Relaxed structures from a DFT study of interstitial H in amorphous Ga2O3

They can include metastable forms and reference structures, such as a clean host or a free molecule. Learned potentials proposed many of the starting structures, and made any amorphous part.

A periodic cell (Ga72HO108, charge -1), relaxed in HSE06:
181
Lattice="12.9577 0 0 0 12.9577 0 0 0 12.9577" pbc="T T T"
O 3.53 0.512 0.054
Ga 9.14 2.124 0.053
O 11.721 12.405 0.176
O 8.047 7.133 0.26
O 10.41 9.047 0.262
O 1.643 5.213 0.353
Ga 8.074 11.92 0.398
O 2.098 2.709 0.459
O 8.049 3.514 0.622
O 11.063 5.941 0.626
O 4.964 10.921 0.628
O 10.595 3.198 0.656
O 0.092 7.613 0.707
Ga 0.515 11.976 0.672
Ga 9.54 4.806 0.754
O 2.807 8.085 0.804
O 9.192 0.553 0.876
Ga 3.864 2.168 0.869
Ga 6.247 3.725 0.894
O 5.752 8.268 0.895
O 6.186 5.421 1.628
Ga 1.241 8.665 1.614
O 1.038 10.425 1.595
O 9.222 11.141 1.748
O 5.641 2.153 1.772
Ga 1.839 4.041 1.817
Ga 4.284 8.326 1.9
O 6.919 12.332 1.918
Ga 10.634 12.586 1.867
Ga 12.088 6.487 2.139
Ga 8.176 7.009 2.083
Ga 10.417 9.643 2.091
Ga 11.53 3.034 2.193
O 0.906 12.791 2.275
O 9.139 5.438 2.441
Ga 5.467 11.223 2.389
O 11.591 1.198 2.497
O 3.44 3.391 2.521
O 11.624 11.08 2.505
O 0.381 3.087 2.557
O 11.746 8.375 2.844
O 9.074 8.474 2.768
O 4.428 9.768 3.047
O 4.181 6.901 3.094
O 4.593 12.706 3.095
Ga 5.873 1.121 3.216
Ga 0.564 1.342 3.236
O 1.639 5.335 3.284
H 0.656 5.482 3.328
Ga 5.758 5.944 3.326
Ga 0.392 11.191 3.259
Ga 8.191 12.159 3.3
O 1.907 8.456 3.431
O 7.2 7.006 3.649
O 10.577 3.259 3.743
O 9.852 12.782 3.683
Ga 2.527 6.779 3.924
O 7.054 10.898 4.037
O 7.446 0.846 4.101
O 2.137 11.329 4.118
O 2.239 1.404 4.151
Ga 9.502 4.705 4.199
Ga 10.847 1.238 4.342
Ga 3.416 2.875 4.263
Ga 3.018 9.754 4.262
Ga 3.19 12.808 4.287
Ga 8.834 7.9 4.546
O 7.954 3.773 4.626
Ga 11.788 8.75 4.617
O 4.964 1.936 4.704
O 12.615 0.746 4.795
O 5.317 4.96 4.796
O 12.859 10.245 4.814
O 9.848 6.378 4.978
O 10.079 9.341 5.084
Ga 8.222 2.024 5.282
O 2.97 3.843 5.727
O 2.689 6.729 5.708
Ga 7.389 10.425 5.722
O 9.898 1.652 5.882
Ga 6.568 4.096 5.896
O 7.753 8.527 5.872
O 3.691 9.637 5.94
O 4.06 12.642 5.892
Ga 4.034 5.486 6.121
O 11.935 7.785 6.157
O 12.729 2.953 6.34
Ga 5.459 1.049 6.367
Ga 0.37 1.133 6.503
O 6.877 2.335 6.525
O 10.215 4.385 6.535
Ga 11.016 6.112 6.559
Ga 0.439 10.598 6.553
Ga 4.673 11.118 6.746
O 8.75 11.187 6.714
O 4.85 7.117 6.848
Ga 10.155 9.964 6.807
O 6.444 12.497 6.815
Ga 6.348 8.1 6.948
O 6.061 9.964 6.914
O 1.144 12.235 6.854
O 1.361 9.056 6.956
O 12.81 5.723 7.094
Ga 3.205 8.197 7.149
Ga 10.987 2.703 7.227
O 7.307 5.181 7.168
O 4.856 4.27 7.323
O 11.657 10.928 7.313
O 2.013 1.585 7.359
Ga 3.279 3.014 7.434
Ga 0.44 7.472 7.4
Ga 0.458 4.096 7.62
O 11.886 0.948 7.705
O 4.516 1.614 7.913
Ga 8.995 4.769 8.033
Ga 7.846 12.288 7.996
Ga 2.459 12.861 8.038
O 2.174 4.277 8.302
O 10.166 6.287 8.292
O 2.149 7.062 8.299
O 9.792 9.012 8.314
O 3.802 11.58 8.296
Ga 11.273 12.382 8.424
O 9.512 2.918 8.456
Ga 6.082 4.726 8.699
O 6.947 7.97 8.7
O 12.178 3.433 8.836
O 4.191 8.808 8.841
O 9.493 12.951 8.79
O 12.541 8.068 8.965
Ga 8.23 9.18 9.296
O 7.068 0.608 9.422
Ga 10.711 7.676 9.432
O 7.579 10.912 9.361
O 7.801 4.844 9.495
Ga 2.723 5.742 9.488
Ga 5.399 1.534 9.586
O 4.773 5.933 9.572
Ga 9.373 1.659 9.734
Ga 5.384 7.691 9.702
Ga 3.674 10.366 9.68
O 1.739 12.678 9.712
O 1.872 9.969 9.836
O 5.535 3.354 9.937
O 11.924 11.81 10.1
Ga 0.937 8.385 10.207
Ga 12.482 2.567 10.387
O 4.251 0.569 10.642
O 9.195 8.389 10.645
Ga 0.72 11.252 10.563
Ga 7.592 12.229 10.665
O 11.031 1.42 10.752
O 2.897 4.468 10.864
O 1.965 7.012 10.904
O 1.231 2.099 10.978
O 11.529 7.068 11.097
O 4.714 10.718 11.136
O 8.517 2.366 11.239
Ga 8.043 4.234 11.171
Ga 2.4 0.647 11.274
Ga 4.745 4.518 11.347
O 6.013 8.104 11.349
O 0.018 9.494 11.448
O 12.672 4.101 11.514
Ga 10.961 12.614 11.491
O 9.195 12.147 11.581
O 9.62 4.918 11.788
Ga 11.425 5.391 11.846
O 6.568 5.053 11.911
Ga 1.569 3.748 11.967
O 1.375 12.138 12.067
Ga 4.809 12.35 12.233
O 6.663 12.635 12.165
O 4.362 6.113 12.416
Ga 11.91 8.357 12.415
Ga 8.765 8.674 12.407
Ga 5.769 9.648 12.448
Ga 2.622 6.602 12.606
O 7.603 10.114 12.56
O 4.849 3.281 12.717
Ga 6.127 6.706 12.785

A periodic cell (Ga72HO108, charge -1), relaxed in r2SCAN:
181
Lattice="12.9577 0 0 0 12.9577 0 0 0 12.9577" pbc="T T T"
O 3.48 0.44 0.008
Ga 9.083 2.026 0.038
O 11.724 12.37 0.138
O 1.526 5.3 0.278
O 8.053 7.111 0.285
O 10.409 9.035 0.311
Ga 8.064 11.852 0.394
O 10.569 3.049 0.59
O 0.172 7.739 0.647
O 4.948 10.914 0.64
Ga 0.541 11.997 0.602
Ga 3.892 2.078 0.696
O 2.27 2.925 0.692
O 2.957 8.101 0.703
O 9.193 0.454 0.844
O 8.04 3.338 0.854
Ga 6.253 3.734 0.864
Ga 9.533 4.631 0.91
O 11.435 5.454 0.975
O 5.752 8.217 0.971
Ga 1.453 8.731 1.522
O 1.054 10.453 1.509
O 6.306 5.404 1.658
O 9.216 11.101 1.78
Ga 1.593 4.387 1.919
O 6.909 12.338 1.896
Ga 10.654 12.522 1.852
O 5.29 2.374 1.976
Ga 12.327 6.685 1.99
Ga 11.511 2.982 2.126
Ga 8.14 6.948 2.109
Ga 4.291 8.146 2.054
Ga 10.403 9.588 2.187
O 0.918 12.792 2.225
Ga 5.495 11.179 2.407
O 11.62 1.161 2.462
O 0.341 3.139 2.531
O 9.209 5.439 2.498
O 11.64 11.01 2.499
O 8.998 8.46 2.749
O 11.65 8.177 2.838
O 0.806 5.912 2.883
O 3.16 4.274 2.958
H 3.509 5.221 3.066
O 4.183 6.671 3.09
O 4.525 9.7 3.087
O 4.629 12.687 3.112
Ga 5.811 1.165 3.244
Ga 0.601 1.367 3.156
Ga 0.428 11.145 3.22
O 2.026 8.5 3.309
Ga 8.196 12.177 3.277
Ga 5.806 5.916 3.37
O 10.59 3.246 3.704
O 7.278 6.902 3.748
O 9.863 12.798 3.667
O 2.368 1.52 3.9
O 7.1 10.889 4.027
O 7.426 0.888 4.054
O 2.184 11.351 4.061
Ga 3.06 9.737 4.24
Ga 10.881 1.246 4.323
Ga 3.437 3.01 4.322
Ga 9.531 4.67 4.281
Ga 3.199 12.851 4.267
Ga 1.175 7.066 4.423
Ga 8.977 7.856 4.528
O 7.955 3.78 4.67
Ga 12.065 8.44 4.7
O 12.686 0.814 4.756
O 4.935 1.992 4.755
O 5.288 4.863 4.787
O 12.913 10.172 4.766
O 10.007 6.343 4.98
O 10.243 9.242 4.957
Ga 8.224 2.017 5.285
O 2.593 6.807 5.623
Ga 7.533 10.259 5.643
O 2.862 3.91 5.785
O 9.912 1.649 5.867
Ga 6.521 4.069 5.936
O 7.881 8.391 5.915
O 4.066 12.668 5.9
Ga 3.941 5.552 5.986
O 3.626 9.687 5.968
Ga 5.464 1.041 6.415
O 12.708 2.981 6.359
Ga 0.381 1.161 6.498
Ga 0.462 10.618 6.488
O 6.886 2.309 6.552
O 10.19 4.38 6.582
O 11.632 7.992 6.602
Ga 10.961 6.138 6.684
O 8.865 10.993 6.68
Ga 4.747 11.102 6.708
O 4.814 7.109 6.768
Ga 10.355 9.664 6.78
O 6.109 9.898 6.775
O 1.188 12.257 6.778
Ga 6.362 8.034 6.908
O 6.459 12.479 6.873
O 12.796 5.779 7.039
O 1.3 9.052 7.011
Ga 3.135 8.175 7.086
O 7.293 5.168 7.197
O 2.059 1.608 7.277
Ga 10.974 2.677 7.269
O 4.821 4.31 7.3
O 11.702 10.883 7.279
Ga 3.286 3.067 7.465
Ga 0.348 7.526 7.54
Ga 0.428 4.137 7.632
O 11.89 0.929 7.678
Ga 7.956 12.117 7.886
Ga 2.548 12.873 7.931
O 4.516 1.613 7.953
Ga 8.972 4.724 8.085
O 2.119 7.064 8.328
O 3.878 11.585 8.27
Ga 11.263 12.333 8.35
O 2.129 4.267 8.373
O 10.159 6.211 8.439
O 9.831 8.994 8.42
O 9.461 2.877 8.471
Ga 6.063 4.761 8.688
O 6.928 7.946 8.691
O 9.489 12.89 8.707
O 4.199 8.794 8.801
O 12.165 3.427 8.862
O 12.541 7.959 9.181
Ga 8.228 9.145 9.301
O 7.531 10.878 9.325
O 7.194 0.716 9.497
O 7.799 4.91 9.549
Ga 2.724 5.732 9.508
Ga 5.457 1.548 9.605
O 4.768 5.928 9.607
Ga 10.675 7.626 9.57
Ga 3.707 10.358 9.635
O 1.752 12.72 9.6
Ga 9.165 1.582 9.701
Ga 5.368 7.702 9.711
O 1.893 9.992 9.781
O 5.54 3.377 9.898
O 11.921 11.806 10.047
Ga 1.031 8.401 10.254
Ga 12.436 2.545 10.427
Ga 0.722 11.283 10.464
O 4.294 0.55 10.625
Ga 7.576 12.186 10.636
O 10.959 1.399 10.717
O 9.142 8.339 10.699
O 2.914 4.434 10.909
O 2.082 7.034 10.915
O 1.21 2.069 11.12
O 4.712 10.67 11.131
Ga 2.414 0.613 11.173
Ga 8.129 4.312 11.206
O 8.512 2.448 11.269
Ga 4.781 4.46 11.34
O 11.46 7.04 11.32
O 5.948 8.046 11.396
O 0.077 9.555 11.444
Ga 10.95 12.605 11.449
O 9.191 12.08 11.532
O 12.678 4.058 11.557
Ga 1.59 3.73 12.047
O 6.622 4.977 12.016
O 9.633 5.015 12.024
Ga 11.496 5.352 12.049
O 1.384 12.14 11.979
O 6.661 12.613 12.146
Ga 4.81 12.285 12.207
Ga 11.927 8.497 12.405
O 4.404 5.947 12.531
Ga 8.756 8.657 12.467
Ga 5.717 9.577 12.522
O 5.007 3.084 12.587
Ga 2.7 6.577 12.604
O 7.567 10.077 12.587
Ga 6.14 6.669 12.854

A periodic cell (Ga72HO108, charge -1), relaxed in HSE06:
181
Lattice="12.9577 0 0 0 12.9577 0 0 0 12.9577" pbc="T T T"
Ga 9.08 2.03 0.052
O 11.716 12.371 0.149
O 1.541 5.303 0.282
O 8.046 7.129 0.292
O 10.406 9.027 0.315
Ga 8.067 11.846 0.387
O 10.562 3.049 0.611
O 4.927 10.918 0.601
Ga 0.525 11.993 0.619
Ga 3.899 2.087 0.678
O 2.283 2.936 0.685
O 0.164 7.744 0.661
O 2.95 8.096 0.701
O 9.184 0.455 0.848
O 8.038 3.347 0.847
Ga 6.253 3.745 0.858
Ga 9.534 4.63 0.914
O 5.74 8.227 0.948
O 11.436 5.46 0.98
Ga 1.454 8.73 1.52
O 1.041 10.447 1.517
O 6.297 5.407 1.653
O 9.223 11.101 1.771
Ga 1.592 4.386 1.918
O 6.906 12.299 1.879
Ga 10.644 12.518 1.859
O 5.292 2.375 1.956
Ga 12.327 6.685 2
Ga 4.292 8.146 2.039
Ga 11.512 2.975 2.136
Ga 8.151 6.967 2.111
Ga 10.405 9.587 2.188
O 0.901 12.783 2.24
Ga 5.461 11.194 2.359
O 11.613 1.159 2.476
O 0.346 3.123 2.513
O 9.208 5.452 2.489
O 11.635 11.008 2.51
O 11.644 8.17 2.848
O 9.007 8.466 2.767
O 0.797 5.9 2.888
O 3.15 4.27 2.969
H 3.507 5.205 3.07
O 4.191 6.675 3.074
O 4.516 9.712 3.058
O 4.62 12.704 3.072
Ga 5.796 1.181 3.239
Ga 0.596 1.362 3.164
Ga 0.424 11.135 3.227
O 2.026 8.497 3.302
Ga 8.185 12.178 3.266
Ga 5.809 5.923 3.364
O 10.597 3.263 3.703
O 7.279 6.909 3.734
O 9.85 12.8 3.663
O 2.361 1.509 3.905
O 7.425 0.912 4.008
O 7.112 10.91 4.05
O 2.19 11.348 4.056
Ga 3.061 9.735 4.221
Ga 10.88 1.234 4.326
Ga 3.421 2.997 4.326
Ga 9.533 4.683 4.261
Ga 3.208 12.846 4.251
Ga 1.181 7.057 4.422
Ga 8.973 7.858 4.543
O 4.919 1.984 4.742
O 7.967 3.795 4.667
Ga 12.065 8.433 4.71
O 12.683 0.827 4.763
O 5.304 4.88 4.791
O 12.916 10.167 4.775
O 9.993 6.339 4.996
O 10.249 9.224 4.983
Ga 8.222 2.026 5.252
O 2.6 6.79 5.617
Ga 7.534 10.283 5.658
O 9.905 1.661 5.849
O 2.878 3.899 5.79
Ga 6.535 4.079 5.93
O 7.853 8.409 5.901
O 3.618 9.666 5.948
O 4.111 12.649 5.858
Ga 3.955 5.547 5.989
Ga 5.477 1.032 6.41
O 12.715 2.976 6.38
Ga 0.379 1.16 6.505
O 6.883 2.313 6.509
Ga 0.454 10.605 6.499
O 10.202 4.378 6.606
O 11.64 7.977 6.612
Ga 10.966 6.129 6.696
O 8.873 10.982 6.703
Ga 4.709 11.086 6.691
O 4.816 7.119 6.759
Ga 10.36 9.658 6.795
O 6.096 9.924 6.771
O 1.175 12.247 6.786
Ga 6.345 8.067 6.907
O 6.494 12.499 6.881
O 1.299 9.046 7.025
O 12.797 5.771 7.059
Ga 3.129 8.157 7.072
O 7.302 5.142 7.214
O 2.065 1.589 7.284
Ga 10.976 2.674 7.269
O 4.821 4.321 7.301
O 11.703 10.876 7.298
Ga 3.293 3.061 7.466
Ga 0.349 7.517 7.549
O 11.88 0.919 7.666
Ga 0.429 4.132 7.651
O 4.538 1.628 7.937
Ga 7.972 12.122 7.893
Ga 2.506 12.858 7.958
Ga 8.982 4.714 8.096
O 3.843 11.577 8.248
O 2.127 7.045 8.315
O 2.135 4.253 8.377
O 10.163 6.205 8.45
O 9.833 8.976 8.424
Ga 11.266 12.331 8.364
O 9.474 2.869 8.477
Ga 6.068 4.755 8.689
O 6.92 7.971 8.684
O 9.495 12.892 8.725
O 4.191 8.79 8.795
O 12.179 3.41 8.875
O 12.547 7.946 9.192
Ga 8.235 9.147 9.302
O 7.556 10.885 9.332
O 7.201 0.73 9.513
Ga 2.732 5.729 9.501
Ga 5.459 1.551 9.597
O 7.805 4.891 9.555
O 4.775 5.932 9.601
Ga 10.678 7.618 9.572
Ga 3.698 10.352 9.622
O 1.741 12.712 9.627
Ga 9.176 1.586 9.712
Ga 5.367 7.705 9.703
O 1.89 9.991 9.809
O 5.534 3.379 9.895
O 11.923 11.808 10.061
Ga 1.025 8.402 10.267
Ga 12.441 2.547 10.445
Ga 0.717 11.277 10.494
O 4.287 0.553 10.603
Ga 7.588 12.196 10.634
O 10.97 1.396 10.729
O 9.148 8.347 10.7
O 2.914 4.447 10.912
O 2.083 7.037 10.909
O 1.215 2.076 11.127
O 4.715 10.673 11.102
Ga 2.408 0.616 11.187
Ga 8.134 4.314 11.215
O 8.532 2.454 11.278
Ga 4.785 4.469 11.334
O 11.459 7.036 11.326
O 5.947 8.05 11.385
O 0.066 9.547 11.451
O 9.193 12.089 11.539
Ga 10.95 12.607 11.459
O 12.678 4.059 11.57
Ga 1.595 3.738 12.047
O 6.626 4.985 12.014
O 9.636 5.014 12.036
O 1.367 12.149 11.999
Ga 11.496 5.352 12.06
O 6.659 12.602 12.136
Ga 4.811 12.288 12.17
Ga 11.921 8.488 12.413
O 4.41 5.958 12.513
Ga 8.756 8.661 12.463
Ga 5.719 9.583 12.5
O 5.011 3.1 12.582
Ga 2.706 6.577 12.592
O 7.567 10.077 12.581
Ga 6.142 6.677 12.848
O 3.491 0.455 12.935
